Relaxed point defects in MgCu2Cs2I3Br3 (P21/m)

Each is one defect in a periodic cell, named by the atoms that it adds and removes. Nearby atoms may have rearranged, and its site needn't be the most stable one. Unless it was free, the lattice is the bulk crystal's, which may come from another functional.

I in place of one Mg atom (Br18Cs12Cu12I19Mg5, charge -1), loosely relaxed in r2SCAN+rVV10:
66
Lattice="-8.0751 -6.3918 0.1258 8.0751 -12.7836 -0.1258 -1.4283 6.3918 14.2331" pbc="T T T"
Cu 7.193 -12.6 0.821
Cu -0.898 -9.881 0.824
Cu -0.816 -16.172 0.929
Cu -0.85 -12.653 0.855
I -3.03 -11.31 0.917
Cu -0.88 -6.299 0.874
Cu -0.912 -3.349 0.916
I 5.082 -11.115 1.047
I 1.318 -11.218 1.1
I -2.986 -4.86 1.136
I 1.261 -4.806 1.17
I -6.746 -4.833 1.326
Cs -4.407 -8.306 2.635
Cs 3.324 -14.086 2.714
I -0.562 -8.118 2.774
Cs 3.383 -7.93 2.795
I -0.69 -14.362 2.868
I -0.771 -1.619 2.898
Br -4.473 -4.144 4.757
Br 3.209 -11.072 4.935
Br 3.373 -4.822 4.928
Cs -0.749 -11.214 5.128
Cs -0.879 -5.034 5.069
Cs -1.127 1.737 5.072
I -5.861 -6.348 5.362
Br 5.184 -7.977 6.049
Br 1.457 -14.25 6.09
Br -2.706 -8.203 6.063
Br 1.466 -7.939 6.087
Br 1.127 -2.179 6.198
Br -2.905 -1.397 6.193
Mg 3.288 -12.72 7.117
Mg 3.284 -9.523 7.128
Mg 3.345 -6.35 7.093
Mg -4.566 -9.479 7.302
Mg -4.769 -3.21 7.328
Br -2.803 -4.625 8.145
Br 1.436 -11.106 8.163
Br 1.528 -4.863 8.185
Br -2.815 -11.265 8.257
Br -6.795 -4.493 8.285
Br -2.947 1.681 8.26
Cs -0.864 -7.931 9.166
Cs -0.617 -14.375 9.272
Br 3.358 -7.966 9.264
Cs -0.729 -1.633 9.304
Br -4.703 -1.484 9.409
Br -4.675 -8.118 9.451
Cs -4.769 -4.934 11.234
I -0.66 -11.183 11.442
I -0.663 -4.86 11.429
Cs 3.333 -4.804 11.373
Cs -4.774 1.617 11.513
I -0.762 1.569 11.456
I -2.645 -8.065 13.113
I 1.699 -8.043 13.132
I -6.454 -1.655 13.121
I -2.679 -1.667 13.09
I 1.653 -1.617 13.131
I -2.663 4.812 13.134
Cu -0.475 -3.039 13.329
Cu -0.433 -9.435 13.411
Cu -0.451 -6.666 13.353
Cu -0.488 -0.219 13.37
Cu -0.51 3.356 13.394
Cu -8.545 -0.189 13.543

I in place of one Mg atom (Br18Cs12Cu12I19Mg5, charge -3), loosely relaxed in r2SCAN+rVV10:
66
Lattice="-8.0751 -6.3918 0.1258 8.0751 -12.7836 -0.1258 -1.4283 6.3918 14.2331" pbc="T T T"
Cu -1.019 -16.32 0.749
Cu -0.968 -12.785 0.749
Cu 7.094 -12.718 0.746
Cu -0.876 -9.647 0.822
Cu -0.827 -6.112 0.911
Cu -0.912 -3.456 0.937
I 4.912 -11.344 0.963
I -2.967 -11.158 0.973
I 1.175 -11.328 1.141
I -3.073 -4.848 1.059
I -6.889 -4.9 1.155
I 1.36 -4.678 1.333
Cs 3.014 -14.477 2.635
I -0.967 -14.55 2.721
Cs 3.22 -7.982 2.803
I -0.643 -7.937 2.813
I -0.81 -1.67 2.895
Cs -4.598 -7.842 3.241
Br -5.726 -4.636 4.522
Br 2.96 -11.213 4.744
Cs -0.869 -11.255 4.779
Br 3.445 -4.904 4.823
Cs -1.331 1.426 4.842
Br 0.906 -14.199 5.874
Br 5.084 -8.268 5.906
Br -3.593 -1.803 5.934
Br 1.451 -7.935 6.025
Br -2.385 -8.365 6.082
Cs -0.928 -4.105 6.101
Br 1.764 -1.803 6.177
Mg -5.578 -3.514 6.834
Mg 3.407 -6.469 6.944
Mg 2.876 -12.951 6.992
Mg 3.155 -9.715 6.963
Mg -4.343 -9.511 7.246
Br -7.696 -4.509 7.835
I -3.852 -5.363 7.941
Br -2.637 -11.584 7.969
Br 1.185 -11.111 7.961
Br -3.265 1.319 8.045
Br 1.788 -4.886 8.204
Cs -0.998 -14.47 9.114
Cs -0.462 -8.046 9.147
Br 3.367 -8.184 9.182
Br -1.869 -2.285 9.224
Br -5.526 -1.684 9.205
Cs 1.113 -0.95 9.503
Br -3.882 -8.695 9.662
I -0.663 -11.36 11.323
Cs -4.203 -4.198 11.319
Cs -4.754 1.276 11.297
Cs 3.463 -5.134 11.356
I -0.48 -4.963 11.398
I -0.626 1.736 11.423
I 1.651 -8.222 13.029
I -2.712 -8.101 12.998
I -2.439 -1.47 13.083
I -2.696 4.671 13.114
Cu -0.567 -9.529 13.259
Cu -0.472 -6.77 13.301
Cu -0.452 -3.211 13.3
I 1.591 -1.592 13.279
I -6.335 -1.615 13.449
Cu -8.571 -0.334 13.447
Cu -0.329 0.156 13.454
Cu -0.418 3.372 13.458

I in place of one Mg atom (Br18Cs12Cu12I19Mg5, charge -2, atomic moments summing to 0.7 μB), loosely relaxed in r2SCAN+rVV10:
66
Lattice="-8.0751 -6.3918 0.1258 8.0751 -12.7836 -0.1258 -1.4283 6.3918 14.2331" pbc="T T T"
Cu -0.912 -9.861 0.827
Cu -0.847 -16.129 0.91
Cu -0.853 -12.659 0.855
Cu 7.207 -12.632 0.866
I -3.035 -11.311 0.888
Cu -0.9 -6.266 0.856
Cu -0.975 -3.405 0.882
I 5.081 -11.135 1.044
I -3.054 -4.916 1
I 1.305 -11.216 1.144
I 1.257 -4.807 1.169
I -6.779 -4.784 1.271
Cs 3.311 -14.083 2.749
Cs -4.385 -8.344 2.678
I -0.58 -8.091 2.78
Cs 3.377 -7.939 2.841
I -0.87 -1.683 2.843
I -0.734 -14.337 2.886
Br -3.926 -4.001 4.664
I -6.05 -6.164 4.845
Br 3.217 -11.061 4.968
Br 3.297 -4.873 4.956
Cs -1.185 1.759 5.134
Cs -0.808 -11.152 5.162
Cs -0.674 -5.093 5.195
Br 1.556 -14.319 6.026
Br -2.864 -8.163 6.061
Br 5.189 -7.951 6.095
Br 1.461 -7.99 6.151
Br 0.96 -2.243 6.318
Br -2.79 -1.267 6.318
Mg -4.655 -3.368 7.105
Mg 3.296 -9.54 7.171
Mg 3.349 -6.341 7.16
Mg -4.802 -9.36 7.287
Mg -4.752 0.014 7.289
Br -2.866 -11.177 8.241
Br 1.437 -11.166 8.155
Br -2.729 -4.624 8.226
Br -6.704 -4.55 8.195
Br 1.533 -4.978 8.314
Br -2.945 1.715 8.327
Cs -0.516 -14.42 9.235
Cs -0.994 -7.892 9.151
Br 3.415 -8.003 9.312
Cs -0.683 -1.635 9.315
Br -4.73 -1.537 9.405
Br -4.762 -8.131 9.543
Cs -4.792 -4.89 11.184
I -0.652 -11.179 11.398
Cs 3.365 -4.818 11.395
I -0.704 1.543 11.445
I -0.651 -4.846 11.464
Cs -4.774 1.595 11.471
I -2.641 -8.036 13.08
I -2.675 -1.663 13.077
I -6.471 -1.644 13.132
I -2.654 4.809 13.097
I 1.709 -8.028 13.154
I 1.674 -1.622 13.194
Cu -0.438 -9.437 13.393
Cu -0.437 -6.65 13.37
Cu -0.463 -3.026 13.36
Cu -0.474 -0.233 13.387
Cu -0.523 3.339 13.396
Cu -8.558 -0.16 13.54

Cs in place of one Br atom (Br17Cs13Cu12I18Mg6, charge +2), relaxed in r2SCAN+rVV10:
66
Lattice="-8.0751 -6.3918 0.1258 8.0751 -12.7836 -0.1258 -1.4283 6.3918 14.2331" pbc="T T T"
Cu 7.304 -12.456 0.801
Cu -0.635 -16.097 0.919
I -6.55 -4.808 0.892
Cu -0.678 -12.881 0.988
I 1.334 -11.187 0.965
I 5.195 -10.978 1.041
Cu -0.873 -9.782 0.957
Cu -0.831 -6.277 1.055
I 1.333 -4.809 1.079
Cu -0.773 -3.277 1.108
I -2.819 -11.454 1.421
I -2.853 -4.732 1.779
Cs 3.639 -14.062 2.217
Cs -4.475 -8.288 2.605
Cs 3.197 -8.014 2.685
I -0.362 -1.368 2.944
I -0.144 -14.552 2.994
I -0.631 -8.087 2.957
Cs -5.689 -4.616 4.486
Cs 6.454 -11.152 4.704
Br 2.938 -11.25 4.879
Cs -0.382 -4.754 4.915
Br 3.287 -4.74 4.863
Cs -0.833 -11.31 5.001
Br 5.054 -8.036 5.852
Br -3.218 -1.688 5.939
Br -2.844 -7.913 6.124
Br 1.383 -7.92 6.098
Br 1.697 -1.371 6.17
Br 1.374 -14.586 6.469
Mg 3.188 -9.568 7.039
Mg 3.309 -6.386 7.019
Mg 3.188 -12.752 7.067
Mg -4.613 -9.612 7.144
Mg -4.485 -6.569 7.674
Br -2.75 -4.716 7.773
Mg -4.654 -3.005 7.75
Br -2.975 1.606 8.048
Br -2.832 -11.255 8.065
Br 1.541 -4.674 8.089
Br 1.418 -11.192 8.179
Br -6.304 -4.862 8.411
Cs -0.536 -8.022 9.238
Br 3.381 -7.975 9.166
Cs -0.534 -1.539 9.243
Cs -0.95 -14.433 9.272
Br -4.396 -8.156 9.555
Br -4.395 -1.404 9.582
I -0.941 -11.269 11.279
I -0.994 -4.714 11.263
Cs 3.224 -4.813 11.374
I -0.928 1.568 11.399
Cs -4.907 1.622 11.634
Cs -4.852 -4.837 11.848
I 1.494 -7.92 12.706
I -6.586 -1.668 13.014
I 1.5 -1.627 12.976
Cu -0.568 -9.4 13.101
I -2.745 -8.005 13.153
Cu -0.602 -6.495 13.176
Cu -0.683 -2.984 13.252
I -2.885 -1.565 13.321
Cu -8.749 -0.293 13.305
Cu -0.635 -0.23 13.329
Cu -0.663 3.377 13.315
I -2.888 4.761 13.365

Cs in place of one Br atom (Br17Cs13Cu12I18Mg6, charge +1, atomic moments summing to 0.3 μB), relaxed in r2SCAN+rVV10:
66
Lattice="-8.0751 -6.3918 0.1258 8.0751 -12.7836 -0.1258 -1.4283 6.3918 14.2331" pbc="T T T"
I 1.526 -17.6 0.616
Cu 7.303 -12.45 0.711
Cu -0.652 -16.134 0.796
Cu -0.713 -12.923 0.958
I 5.169 -10.992 0.995
Cu -0.865 -9.74 1.025
I 1.304 -11.207 1.109
Cu -0.848 -6.249 1.09
I 1.305 -4.767 1.141
Cu -0.82 -3.255 1.078
I -2.821 -11.436 1.361
I -2.895 -4.718 1.744
Cs 3.608 -14.082 2.372
Cs -4.467 -8.287 2.633
Cs 3.202 -7.979 2.749
I -0.259 -14.609 2.918
I -0.373 -1.333 2.885
I -0.624 -8.042 3.004
Cs -6.016 -4.772 4.309
Cs 6.401 -11.171 4.744
Br 2.956 -11.266 4.898
Br 3.201 -4.729 4.876
Cs -0.836 -11.327 4.991
Cs -0.622 -4.683 5.113
Br 5.048 -8.027 5.884
Br -3.028 -1.691 5.988
Br 1.383 -7.938 6.146
Br -2.881 -7.849 6.08
Br 1.586 -1.385 6.152
Br 1.448 -14.636 6.264
Mg 3.296 -6.355 7.041
Mg 3.181 -9.595 7.082
Mg -4.667 -9.505 7.15
Mg -4.85 -0.091 7.204
Mg -4.541 -6.286 7.478
Mg -4.6 -3.301 7.504
Br -2.857 -11.192 8.026
Br 1.405 -11.253 8.136
Br 1.536 -4.679 8.126
Br -3 1.584 8.102
Br -2.562 -4.752 8.367
Br -6.491 -4.826 8.652
Cs -0.753 -14.551 9.207
Br 3.412 -7.974 9.181
Cs -0.622 -7.919 9.243
Cs -0.55 -1.525 9.22
Br -4.487 -8.03 9.418
Br -4.499 -1.553 9.424
I -0.91 -11.295 11.176
Cs 3.283 -4.739 11.33
I -0.664 -4.635 11.466
I -1.041 1.532 11.459
Cs -4.942 1.548 11.555
Cs -4.597 -4.807 11.69
I 1.568 -7.955 12.768
Cu -0.542 -9.402 12.985
I -2.691 -7.981 13.048
I -6.561 -1.741 12.977
I 1.593 -1.5 13.102
I 5.207 -8.022 13.172
Cu -8.72 -0.328 13.212
Cu -0.504 -6.524 13.273
Cu -0.662 3.357 13.313
Cu -0.566 -2.887 13.429
I -2.848 -1.574 13.359
Cu -0.603 -0.197 13.403

Cs in place of one I atom (Br18Cs13Cu12I17Mg6, charge +2), relaxed in r2SCAN+rVV10:
66
Lattice="-8.0751 -6.3918 0.1258 8.0751 -12.7836 -0.1258 -1.4283 6.3918 14.2331" pbc="T T T"
Cu -0.067 -7.195 0.646
Cu 6.944 -12.978 0.719
Cu -1.056 -9.468 0.748
Cu -0.152 -2.467 0.726
Cu -0.995 -15.992 0.922
Cu -0.95 -12.704 0.884
I 5.08 -11.238 0.981
I -3.009 -11.122 1.022
I 0.991 -4.809 0.962
I 1.096 -10.964 1.241
Cs -3.142 -4.775 1.252
I -7.022 -5.023 1.452
Cs 3.343 -7.938 2.836
I -0.811 -14.346 2.917
Cs 3.038 -14.039 2.906
I -1.131 -7.776 2.86
Cs -5.011 -8.346 3.03
I -1.126 -1.839 2.96
Br 3.209 -11.117 4.913
Br -4.61 -4.798 4.886
Cs -0.859 -11.095 5.018
Br 3.259 -4.828 4.976
Cs -0.912 1.589 5.018
Cs -0.626 -4.855 5.34
Br 1.419 -14.387 6.026
Br 1.453 -1.619 6.046
Br -2.896 -8.026 6.145
Br 5.102 -7.982 6.06
Br 1.369 -7.943 6.081
Br -2.948 -1.536 6.132
Mg 3.239 -12.768 7.058
Mg 3.224 -9.56 7.071
Mg -4.715 -6.395 7.123
Mg 3.287 -6.393 7.142
Mg -4.748 -3.18 7.117
Mg 3.335 -3.195 7.134
Br -6.575 -4.808 8.044
Br 1.354 -11.177 8.069
Br -2.885 -11.198 8.241
Br -2.887 -4.766 8.17
Br 1.496 -4.765 8.214
Br -2.99 1.614 8.191
Cs -0.698 -14.31 9.055
Cs -0.651 -1.65 9.104
Cs -0.714 -8.016 9.32
Br 3.244 -8.007 9.263
Br -4.72 -7.942 9.343
Br -4.812 -1.602 9.324
I -0.507 1.662 11.143
Cs -4.893 1.584 11.24
Cs -4.666 -4.816 11.399
Cs 3.366 -4.761 11.39
I -0.675 -11.367 11.52
I -0.577 -4.699 11.52
I 5.262 -8.138 12.695
I -2.724 -1.477 12.712
Cu -0.294 -0.22 12.847
Cu -0.307 3.426 12.959
I -2.513 -7.999 13.071
I 1.785 -1.573 13.208
I 1.544 -8.117 13.394
Cu -0.482 -2.796 13.428
I -6.325 -1.515 13.436
Cu -0.5 -9.703 13.518
Cu -0.424 -6.38 13.513
Cu -8.667 -0.42 13.613

Cs in place of one I atom (Br18Cs13Cu12I17Mg6, charge +1, atomic moments summing to 0.6 μB), relaxed in r2SCAN+rVV10:
66
Lattice="-8.0751 -6.3918 0.1258 8.0751 -12.7836 -0.1258 -1.4283 6.3918 14.2331" pbc="T T T"
Cu 6.969 -13.099 0.645
Cu -1.018 -9.532 0.737
Cu -0.063 -7.244 0.721
Cu 0.008 -2.414 0.705
Cu -0.937 -12.566 0.888
Cu -0.856 -16.016 0.996
I 5.24 -11.284 0.997
I -3.053 -11.079 1.005
Cs -3.006 -4.81 0.984
I 1.013 -4.872 1.077
I 1.169 -10.931 1.24
I -6.736 -4.715 1.644
Cs 3.014 -14.104 2.843
Cs 3.321 -7.877 2.785
I -0.876 -14.253 2.92
Cs -5.142 -8.257 2.935
I -1.254 -7.832 2.866
I -1.263 -1.995 2.92
Br 3.204 -11.134 4.897
Br -4.566 -4.807 4.947
Cs -0.928 1.53 4.923
Cs -0.922 -11.072 5.011
Br 3.26 -4.787 4.964
Cs -0.686 -4.877 5.319
Br 1.396 -14.395 6.008
Br 5.065 -7.979 6.037
Br 1.332 -7.942 5.997
Br 1.441 -1.608 6.033
Br -2.898 -8.026 6.195
Br -2.964 -1.521 6.169
Mg 3.207 -12.776 7.048
Mg 3.177 -9.558 7.026
Mg -4.727 -6.385 7.138
Mg 3.234 -6.39 7.096
Mg -4.767 -3.182 7.119
Mg 3.309 -3.183 7.136
Br 1.268 -11.181 7.992
Br -6.606 -4.806 8.022
Br -2.897 -4.755 8.205
Br 1.464 -4.756 8.182
Br -3.048 1.633 8.214
Br -2.928 -11.218 8.255
Cs -0.788 -14.364 9.097
Cs -0.631 -1.568 9.132
Br 3.127 -8.012 9.189
Br -4.872 -1.608 9.312
Cs -0.759 -8.085 9.409
Br -4.761 -7.945 9.353
Cs -5.139 1.519 11.174
I -0.249 1.645 11.22
Cs 3.348 -4.932 11.423
Cs -4.557 -4.806 11.428
I -0.571 -4.654 11.486
I -0.843 -11.499 11.717
I -2.621 -1.424 12.705
I -2.97 4.171 12.667
Cu -0.396 3.732 12.782
I -2.475 -7.974 13.142
Cu -0.134 -0.079 13.102
I 1.862 -1.638 13.177
I 1.525 -8.02 13.271
I -6.206 -1.506 13.297
Cu -0.45 -2.741 13.424
Cu -0.427 -9.703 13.536
Cu -0.433 -6.308 13.491
Cu -8.442 -0.401 14.043

Cu in place of one Br atom (Br17Cs12Cu13I18Mg6, charge +2), relaxed in r2SCAN+rVV10:
66
Lattice="-8.0751 -6.3918 0.1258 8.0751 -12.7836 -0.1258 -1.4283 6.3918 14.2331" pbc="T T T"
I 1.478 -4.792 0.529
Cu 7.207 -12.784 0.698
Cu -0.815 -9.525 0.742
Cu -0.782 -3.445 0.665
Cu -0.881 -16.313 0.944
Cu -0.892 -12.866 0.93
Cu -0.806 -6.023 0.886
I 5.08 -11.379 1.04
I 1.211 -11.262 1.101
I -2.991 -4.784 1.102
I -2.816 -11.135 1.317
I -6.774 -4.935 1.277
Cs 3.44 -8.042 2.59
I -0.522 -7.84 2.703
I -0.588 -1.811 2.746
Cs 3.32 -14.47 2.761
I -0.649 -14.536 2.928
Cs -4.715 -8 2.936
Br 3.108 -11.215 4.837
Cs -0.841 -11.146 4.841
Br 3.078 -4.713 4.837
Cs -1.097 1.426 4.839
Cs -0.789 -4.815 5.045
Br -5.068 -4.757 5.265
Br 4.973 -7.973 5.889
Br -2.881 -8.009 6.045
Br 1.29 -7.962 5.994
Br 1.362 -14.48 6.21
Br 1.381 -1.426 6.185
Br -2.945 -1.522 6.256
Mg 3.127 -12.692 6.98
Mg 3.141 -9.545 6.979
Mg 3.149 -6.361 6.955
Mg 3.187 -3.198 7.017
Mg -4.59 -6.502 7.127
Mg -4.709 -3.066 7.186
Br 1.298 -11.173 8.033
Br -3.021 -11.155 8.072
Br 1.353 -4.747 8.075
Br -3.104 1.614 8.159
Br -3.185 -4.744 8.366
Cs -1.132 -14.056 8.936
Br 3.199 -7.954 9.124
Cs -0.691 -8.132 9.16
Br -4.734 -7.955 9.3
Cs -0.536 -1.758 9.382
Br -4.99 -1.695 9.499
I -0.025 1.91 10.591
Cu -6.614 -2.508 11.144
I -0.647 -5.049 11.341
I -0.679 -11.22 11.382
Cs 3.324 -4.936 11.353
Cs -4.835 1.69 11.428
Cs -4.426 -5.091 11.833
I -2.621 -1.617 12.796
I 1.674 -1.798 12.927
Cu -0.306 3.446 12.866
I -2.592 4.68 12.906
I -2.681 -8.177 13.171
I 1.699 -8.086 13.166
Cu -0.468 -3.265 13.233
Cu -0.432 -9.5 13.421
Cu -0.486 -6.751 13.405
I -6.239 -1.413 13.375
Cu -8.549 -0.232 13.405
Cu -0.468 -0.753 13.788

Cu in place of one Br atom (Br17Cs12Cu13I18Mg6, charge -2), relaxed in r2SCAN+rVV10:
66
Lattice="-8.0751 -6.3918 0.1258 8.0751 -12.7836 -0.1258 -1.4283 6.3918 14.2331" pbc="T T T"
Cu -0.936 -16.161 0.849
Cu 7.147 -12.571 0.766
Cu -0.925 -12.579 0.873
Cu -0.919 -9.801 0.913
Cu -0.92 -6.21 0.885
Cu -0.926 -3.381 0.894
I -3.08 -11.194 1.039
I 5.001 -11.174 1.03
I -3.055 -4.796 1.032
I 1.257 -17.561 1.109
I 1.268 -11.194 1.237
I 1.257 -4.784 1.205
I -0.753 -14.379 2.834
Cs 3.342 -14.426 2.807
Cs 3.338 -7.96 2.766
I -0.743 -1.599 2.845
Cs -4.73 -7.985 2.913
I -0.73 -7.982 2.851
Br -4.956 -4.828 4.579
Br 3.243 -11.209 4.889
Br 3.432 -4.78 4.88
Cs -0.74 -11.184 5.015
Cs -0.653 1.565 4.993
Cs -0.938 -4.756 5.157
Br 5.207 -8.043 6.014
Br 1.514 -7.943 6.044
Br 1.454 -14.447 6.084
Br -2.825 -7.952 6.13
Br 1.581 -1.573 6.089
Br -2.932 -1.618 6.159
Mg 3.296 -9.611 7.047
Mg 3.425 -6.364 7.05
Mg -4.633 -9.522 7.191
Mg -4.654 -6.167 7.242
Mg -4.801 -0.077 7.189
Mg -4.706 -3.425 7.274
Br 1.403 -11.173 8.062
Br 1.647 -4.769 8.099
Br -2.748 -11.195 8.154
Cu -2.541 -4.768 8.177
Br -3.003 1.566 8.18
Br -7.31 -4.839 8.309
Cs -0.613 -14.466 9.217
Br 3.393 -7.986 9.208
Cs -0.662 -7.807 9.159
Cs -0.634 -1.685 9.156
Br -4.593 -8.014 9.384
Br -4.781 -1.578 9.389
Cs -4.735 -4.808 11.081
Cs 3.337 -4.767 11.344
I -0.691 -11.17 11.378
Cs -4.815 1.587 11.427
I -0.667 -4.777 11.459
I -0.828 1.578 11.51
I 5.367 -7.954 12.994
I -2.691 -7.954 13.091
I 1.639 -7.996 13.126
I -2.692 -1.653 13.138
I 1.64 -1.576 13.117
I -6.466 -1.616 13.225
Cu -0.521 -9.391 13.349
Cu -0.483 -6.56 13.391
Cu -0.477 -3.022 13.419
Cu -0.512 -0.209 13.413
Cu -0.532 3.388 13.389
Cu -8.587 -0.165 13.487

Cu in place of one Br atom (Br17Cs12Cu13I18Mg6, charge +1, atomic moments summing to 0.3 μB), relaxed in r2SCAN+rVV10:
66
Lattice="-8.0751 -6.3918 0.1258 8.0751 -12.7836 -0.1258 -1.4283 6.3918 14.2331" pbc="T T T"
I 1.465 -4.802 0.6
Cu 7.199 -12.721 0.704
Cu -0.794 -9.41 0.727
Cu -0.778 -3.44 0.657
Cu -0.896 -16.317 0.932
Cu -0.914 -12.854 0.928
Cu -0.818 -6.04 0.91
I 5.049 -11.35 1.04
I -2.99 -4.776 1.017
I 1.184 -11.227 1.146
I -2.806 -11.081 1.165
I -6.773 -4.909 1.281
Cs 3.407 -8.014 2.624
I -0.632 -1.785 2.725
Cs 3.321 -14.475 2.828
I -0.582 -7.821 2.757
I -0.702 -14.524 2.911
Cs -4.727 -7.959 2.984
Cs -0.901 -11.134 4.828
Br 3.103 -4.733 4.817
Br 3.103 -11.256 4.856
Br -4.719 -4.791 4.945
Cs -0.969 1.407 4.959
Cs -0.869 -4.764 5.08
Br 4.967 -8.01 5.907
Br 1.303 -7.983 6.001
Br -2.969 -7.974 6.1
Br 1.367 -1.432 6.128
Br 1.319 -14.568 6.19
Br -3.057 -1.621 6.331
Mg 3.156 -6.357 6.95
Mg 3.093 -12.814 6.991
Mg 3.131 -9.6 6.988
Mg 3.207 -3.137 6.997
Mg -4.739 -6.291 7.216
Mg -4.855 -3.371 7.269
Br 1.275 -11.222 8.02
Br -3.003 -11.164 8.059
Br 1.392 -4.736 8.061
Br -2.73 -4.797 8.24
Br -3.136 1.559 8.178
Cs -1.105 -14.076 8.941
Cs -0.768 -8.062 9.108
Br 3.188 -7.971 9.122
Br -4.747 -7.97 9.32
Cs -0.561 -1.773 9.294
Br -5.023 -1.759 9.549
I -0.129 1.895 10.7
Cu -6.65 -2.546 11.181
Cs 3.35 -4.903 11.336
I -0.667 -11.193 11.38
I -0.548 -5.034 11.386
Cs -4.851 1.686 11.416
Cs -4.359 -5.082 11.564
I -2.6 -1.596 12.749
Cu -0.334 3.422 12.908
I -2.59 4.723 12.918
I 1.701 -1.738 12.962
I -2.662 -8.153 13.155
I 1.714 -8.072 13.223
Cu -0.41 -3.243 13.26
Cu -0.425 -9.477 13.428
Cu -0.471 -6.725 13.449
I -6.257 -1.429 13.409
Cu -8.538 -0.207 13.412
Cu -0.474 -0.746 13.803

Cu in place of one Br atom (Br17Cs12Cu13I18Mg6, charge -1, atomic moments summing to 0.3 μB), relaxed in r2SCAN+rVV10:
66
Lattice="-8.0751 -6.3918 0.1258 8.0751 -12.7836 -0.1258 -1.4283 6.3918 14.2331" pbc="T T T"
Cu 7.15 -12.583 0.76
Cu -0.925 -16.159 0.862
Cu -0.929 -12.581 0.869
Cu -0.921 -9.795 0.899
Cu -0.925 -6.206 0.886
Cu -0.926 -3.38 0.892
I 5.014 -11.175 1.038
I 1.261 -17.568 1.122
I -3.079 -11.186 1.055
I -3.06 -4.79 1.109
I 1.271 -11.189 1.167
I 1.258 -4.789 1.168
I -0.731 -14.373 2.835
Cs 3.345 -14.422 2.8
I -0.727 -7.988 2.847
Cs 3.349 -7.965 2.757
Cs -4.72 -7.973 2.914
I -0.72 -1.603 2.857
Br -4.963 -4.801 4.831
Br 3.273 -11.218 4.897
Br 3.416 -4.77 4.895
Cs -0.736 -11.182 5.019
Cs -0.722 1.578 5.001
Cs -0.912 -4.768 5.13
Br 1.512 -7.955 6.046
Br 5.216 -8.032 6.014
Br 1.464 -14.433 6.082
Br -2.831 -7.926 6.145
Br 1.561 -1.589 6.081
Br -2.92 -1.646 6.164
Mg 3.322 -9.609 7.05
Mg 3.409 -6.374 7.049
Mg -4.639 -9.533 7.19
Mg -4.709 -6.233 7.242
Mg -4.772 -0.063 7.192
Mg -4.76 -3.369 7.252
Br 1.445 -11.188 8.083
Cu -2.729 -4.765 8.126
Br 1.616 -4.765 8.097
Br -2.781 -11.182 8.165
Br -6.973 -4.827 8.209
Br -2.929 1.556 8.177
Cs -0.613 -14.452 9.216
Br 3.398 -7.99 9.208
Cs -0.648 -7.87 9.17
Cs -0.622 -1.642 9.152
Br -4.625 -7.986 9.373
Br -4.763 -1.611 9.374
Cs -4.79 -4.801 11.268
Cs 3.326 -4.769 11.345
I -0.697 -11.173 11.382
I -0.74 -4.769 11.389
I -0.776 1.574 11.445
Cs -4.801 1.584 11.458
I 5.371 -7.974 12.987
I -2.693 -7.979 13.095
I 1.616 -7.972 13.105
I -2.702 -1.617 13.124
I 1.618 -1.597 13.09
I -6.472 -1.618 13.224
Cu -0.513 -9.396 13.35
Cu -0.515 -6.544 13.351
Cu -0.508 -3.025 13.38
Cu -0.514 -0.203 13.396
Cu -0.533 3.372 13.37
Cu -8.591 -0.171 13.482

Cu in place of one I atom (Br18Cs12Cu13I17Mg6, charge +2), relaxed in r2SCAN+rVV10:
66
Lattice="-8.0751 -6.3918 0.1258 8.0751 -12.7836 -0.1258 -1.4283 6.3918 14.2331" pbc="T T T"
Cu -1.553 -15.615 0.314
Cu 6.677 -12.8 0.355
Cu -1.063 -3.914 0.369
Cu -0.739 -13.205 0.697
Cu 0.316 -17.375 0.761
I 4.954 -11.071 0.821
Cu -0.928 -9.752 1.015
Cu -1.036 -6.342 1.027
I 1.173 -11.351 1.199
I -2.726 -11.626 1.348
I -3.217 -4.861 1.294
I 1.163 -4.722 1.349
I 0.165 -15.227 2.31
I 0.413 -0.339 2.322
Cs 3.772 -14.25 2.766
Cs -4.319 -8.339 2.894
Cs 3.236 -8.028 2.903
I -0.604 -8.036 2.967
Br 3.297 -11.155 4.969
Br -4.796 -4.759 5.003
Br 3.42 -4.84 4.967
Cs -0.762 -11.261 5.112
Cs -0.816 -4.776 5.077
Cs -0.848 1.662 5.318
Br 1.484 -1.613 5.882
Br 1.467 -14.341 5.959
Br 5.258 -8.002 6.04
Br 1.52 -7.983 6.133
Br -2.847 -1.561 6.141
Br -2.862 -7.979 6.203
Mg 3.283 -12.769 7.083
Mg 3.329 -9.571 7.146
Mg -4.782 -6.374 7.122
Mg 3.4 -6.381 7.127
Mg -4.762 -3.194 7.138
Mg -4.738 -9.569 7.178
Br 1.482 -4.78 8.051
Br 1.42 -11.177 8.196
Br -6.641 -4.764 8.202
Br -2.937 -4.78 8.183
Br -2.845 -11.15 8.319
Br -2.948 1.588 8.285
Cs -0.607 -1.538 9.082
Cs -0.571 -7.914 9.198
Cs -0.627 -14.4 9.27
Br -4.864 -7.952 9.277
Br 3.417 -7.967 9.267
Br -4.77 -1.608 9.293
Cs 3.168 -4.686 11.25
I -0.685 -4.575 11.312
Cs -4.873 -4.707 11.5
Cs -4.823 1.463 11.516
I -0.721 1.469 11.453
I -0.751 -11.147 12.436
I -2.802 -7.726 12.502
I -2.795 4.502 13.005
I 1.613 -7.904 13.083
Cu -0.445 -6.337 13.148
I -6.46 -1.684 13.298
I -2.743 -1.663 13.26
I 1.567 -1.557 13.322
Cu -0.458 3.23 13.37
Cu -0.508 -3.066 13.492
Cu -0.588 -0.171 13.538
Cu -0.651 -8.801 13.806
Cu -8.589 -0.522 14.064
